Relaxed structures: Fm-3m LiF(100) on P312 SrGeTeO6(11-20)

6 cells of LiF(100) on 1 of SrGeTeO6(11-20), with [011] along [0001]; the film is strained by +4.3% and −3.8% in the plane and −0.1% along its normal. The learned potential PET-MAD placed the film on the substrate, for up to three pairs of terminations. DFT then relaxed up to 6 Å on each side of the interface, with the rest of the substrate held and the rest of the film rigid, and the same atoms of each slab alone.

The interface (54 F, 8 Ge, 54 Li, 48 O, 8 Sr and 8 Te atoms), relaxed in r2SCAN+rVV10:
180
Lattice="5.3973 0 0 0 8.7767 0 0 0 51.2" pbc="T T F"
O 3.788 6.067 6.782
O 3.788 2.665 6.869
O 4.374 8.753 7.622
Sr 5.305 4.234 7.845
O 1.926 0.047 7.922
Ge 3.187 1.461 7.885
Te 3.145 7.31 7.933
O 1.681 2.544 8.768
O 1.727 6.219 8.758
O 3.883 1.658 9.586
O 3.917 7.04 9.643
O 3.716 4.399 9.758
Sr 0.233 0.004 10.103
Te 2.647 2.912 10.397
Ge 2.661 5.836 10.417
O 1.507 4.414 10.893
O 1.619 7.112 11.326
O 1.593 1.637 11.391
O 3.685 2.79 12.026
O 3.696 5.949 12.002
O 3.773 0.013 12.338
Ge 2.699 1.463 12.943
Sr 0 4.388 12.943
Te 2.699 7.314 12.943
O 1.624 0.013 13.548
O 1.624 2.712 13.896
O 1.624 6.052 13.919
O 3.773 1.664 14.501
O 3.773 7.1 14.524
O 3.773 4.401 14.872
Sr 0 0 15.477
Te 2.699 2.926 15.477
Ge 2.699 5.851 15.477
O 1.624 4.401 16.082
O 1.624 7.1 16.43
O 1.624 1.664 16.452
O 3.773 6.052 17.035
O 3.773 2.712 17.057
O 3.773 0.013 17.406
Ge 2.699 1.463 18.011
Sr 0 4.388 18.011
Te 2.699 7.314 18.011
O 1.624 0.013 18.615
O 1.624 2.712 18.964
O 1.624 6.052 18.986
O 3.773 1.664 19.569
O 3.773 7.1 19.591
O 3.773 4.401 19.939
Sr 0 0 20.544
Te 2.699 2.926 20.544
Ge 2.699 5.851 20.544
O 1.624 4.401 21.149
O 1.673 1.62 21.521
O 1.68 7.16 21.462
O 3.797 2.711 22.141
O 3.796 6.051 22.076
O 3.863 0.043 22.567
Ge 2.733 1.486 23.103
Te 2.74 7.326 23.059
Sr 5.276 4.379 23.196
O 1.667 0.025 23.689
O 1.627 2.775 23.926
O 1.546 6.044 23.91
O 3.769 6.952 24.63
O 3.734 1.732 24.775
O 3.604 4.427 25.291
Ge 2.392 5.837 25.53
Sr 0.066 8.588 25.561
Te 2.441 2.886 25.656
O 1.344 4.377 26.187
O 1.442 1.579 26.433
O 1.785 7.099 26.494
F 3.336 2.917 27.527
Li 1.383 4.518 28.234
Li 1.465 1.281 28.316
Li 1.552 7.221 28.331
F 0.09 8.704 28.277
Li 4.291 1.392 28.537
Li 4.331 4.391 28.478
F 2.898 0.012 28.574
F 0.294 2.919 28.605
F 2.902 5.673 28.555
F 0.124 5.844 28.569
Li 4.15 7.23 28.609
F 1.542 1.424 30.484
F 4.221 1.456 30.463
Li 0.218 2.899 30.478
F 1.55 4.323 30.547
F 4.208 4.285 30.496
Li 0.197 5.803 30.487
Li 2.855 5.761 30.479
F 1.52 7.279 30.49
F 4.223 7.283 30.517
Li 0.193 8.715 30.504
Li 2.854 8.737 30.475
Li 2.856 2.89 30.667
Li 1.519 1.404 32.499
Li 4.235 1.41 32.496
F 0.18 2.871 32.497
F 2.879 2.868 32.526
Li 4.237 4.346 32.493
Li 1.518 4.354 32.504
F 0.175 5.803 32.487
F 2.879 5.802 32.492
Li 1.532 7.264 32.474
Li 4.218 7.265 32.481
F 0.177 8.736 32.48
F 2.877 8.739 32.487
F 1.527 1.415 34.477
F 4.226 1.415 34.477
Li 0.178 2.878 34.477
Li 2.877 2.878 34.477
F 1.527 4.34 34.477
F 4.226 4.34 34.477
Li 0.178 5.803 34.477
Li 2.877 5.803 34.477
F 1.527 7.266 34.477
F 4.226 7.266 34.477
Li 0.178 8.729 34.477
Li 2.877 8.729 34.477
Li 1.527 1.415 36.458
Li 4.226 1.415 36.458
F 0.178 2.878 36.458
F 2.877 2.878 36.458
Li 1.527 4.34 36.458
Li 4.226 4.34 36.458
F 0.178 5.803 36.458
F 2.877 5.803 36.458
Li 1.527 7.266 36.458
Li 4.226 7.266 36.458
F 0.178 8.729 36.458
F 2.877 8.729 36.458
F 1.527 1.415 38.438
F 4.226 1.415 38.438
Li 0.178 2.878 38.438
Li 2.877 2.878 38.438
F 1.527 4.34 38.438
F 4.226 4.34 38.438
Li 0.178 5.803 38.438
Li 2.877 5.803 38.438
F 1.527 7.266 38.438
F 4.226 7.266 38.438
Li 0.178 8.729 38.438
Li 2.877 8.729 38.438
Li 1.527 1.415 40.418
Li 4.226 1.415 40.418
F 0.178 2.878 40.418
F 2.877 2.878 40.418
Li 1.527 4.34 40.418
Li 4.226 4.34 40.418
F 0.178 5.803 40.418
F 2.877 5.803 40.418
Li 1.527 7.266 40.418
Li 4.226 7.266 40.418
F 0.178 8.729 40.418
F 2.877 8.729 40.418
F 1.53 1.414 42.4
F 4.229 1.414 42.4
Li 0.183 2.88 42.408
Li 2.882 2.88 42.408
F 1.53 4.34 42.4
F 4.229 4.34 42.4
Li 0.183 5.806 42.408
Li 2.882 5.806 42.408
F 1.53 7.265 42.4
F 4.229 7.265 42.4
Li 0.183 8.731 42.408
Li 2.882 8.731 42.408
Li 1.53 1.413 44.337
Li 4.228 1.413 44.337
Li 1.53 4.339 44.337
Li 4.228 4.339 44.337
Li 1.53 7.264 44.337
Li 4.228 7.264 44.337
F 0.183 2.877 44.419
F 2.881 2.877 44.419
F 0.183 5.803 44.419
F 2.881 5.803 44.419
F 0.183 8.728 44.419
F 2.881 8.728 44.419

The strained slab of Fm-3m LiF(100) alone (54 F and 54 Li atoms), relaxed in r2SCAN+rVV10:
108
Lattice="5.3973 0 0 0 8.7767 0 0 0 30.24" pbc="T T F"
Li 1.522 1.413 7.232
Li 4.22 1.414 7.233
F 0.173 2.877 7.172
F 2.872 2.877 7.172
Li 1.522 4.338 7.231
Li 4.22 4.338 7.233
F 0.173 5.803 7.173
F 2.872 5.803 7.172
Li 1.522 7.264 7.232
Li 4.22 7.263 7.232
F 0.174 8.728 7.173
F 2.872 8.728 7.173
F 1.522 1.415 9.178
F 4.221 1.415 9.178
Li 0.171 2.877 9.165
Li 2.87 2.877 9.167
F 1.522 4.34 9.178
F 4.221 4.34 9.178
Li 0.172 5.802 9.165
Li 2.87 5.803 9.167
F 1.522 7.266 9.178
F 4.221 7.266 9.178
Li 0.172 8.728 9.163
Li 2.87 8.728 9.166
Li 1.519 1.414 11.159
Li 4.219 1.414 11.158
F 0.172 2.878 11.158
F 2.87 2.878 11.158
Li 1.52 4.341 11.159
Li 4.219 4.34 11.158
F 0.172 5.803 11.158
F 2.871 5.803 11.158
Li 1.519 7.266 11.158
Li 4.219 7.266 11.159
F 0.172 8.729 11.158
F 2.871 8.729 11.158
F 1.52 1.415 13.141
F 4.219 1.415 13.141
Li 0.171 2.878 13.141
Li 2.869 2.878 13.141
F 1.52 4.341 13.141
F 4.219 4.341 13.141
Li 0.171 5.804 13.141
Li 2.869 5.804 13.141
F 1.52 7.267 13.141
F 4.219 7.267 13.141
Li 0.171 8.729 13.141
Li 2.869 8.729 13.141
Li 1.52 1.415 15.122
Li 4.219 1.415 15.122
F 0.171 2.878 15.122
F 2.869 2.878 15.122
Li 1.52 4.341 15.122
Li 4.219 4.341 15.122
F 0.171 5.804 15.122
F 2.869 5.804 15.122
Li 1.52 7.267 15.122
Li 4.219 7.267 15.122
F 0.171 8.729 15.122
F 2.869 8.729 15.122
F 1.52 1.415 17.102
F 4.219 1.415 17.102
Li 0.171 2.878 17.102
Li 2.869 2.878 17.102
F 1.52 4.341 17.102
F 4.219 4.341 17.102
Li 0.171 5.804 17.102
Li 2.869 5.804 17.102
F 1.52 7.267 17.102
F 4.219 7.267 17.102
Li 0.171 8.729 17.102
Li 2.869 8.729 17.102
Li 1.52 1.415 19.082
Li 4.219 1.415 19.082
F 0.171 2.878 19.082
F 2.869 2.878 19.082
Li 1.52 4.341 19.082
Li 4.219 4.341 19.082
F 0.171 5.804 19.082
F 2.869 5.804 19.082
Li 1.52 7.267 19.082
Li 4.219 7.267 19.082
F 0.171 8.729 19.082
F 2.869 8.729 19.082
F 1.523 1.415 21.064
F 4.222 1.415 21.064
Li 0.176 2.881 21.072
Li 2.875 2.881 21.072
F 1.523 4.34 21.064
F 4.222 4.34 21.064
Li 0.176 5.806 21.072
Li 2.875 5.806 21.072
F 1.523 7.266 21.064
F 4.222 7.266 21.064
Li 0.176 8.732 21.072
Li 2.875 8.732 21.072
Li 1.522 1.414 23.001
Li 4.221 1.414 23.001
Li 1.522 4.34 23.001
Li 4.221 4.34 23.001
Li 1.522 7.265 23.001
Li 4.221 7.265 23.001
F 0.175 2.878 23.083
F 2.874 2.878 23.083
F 0.175 5.803 23.083
F 2.874 5.803 23.083
F 0.175 8.729 23.083
F 2.874 8.729 23.083
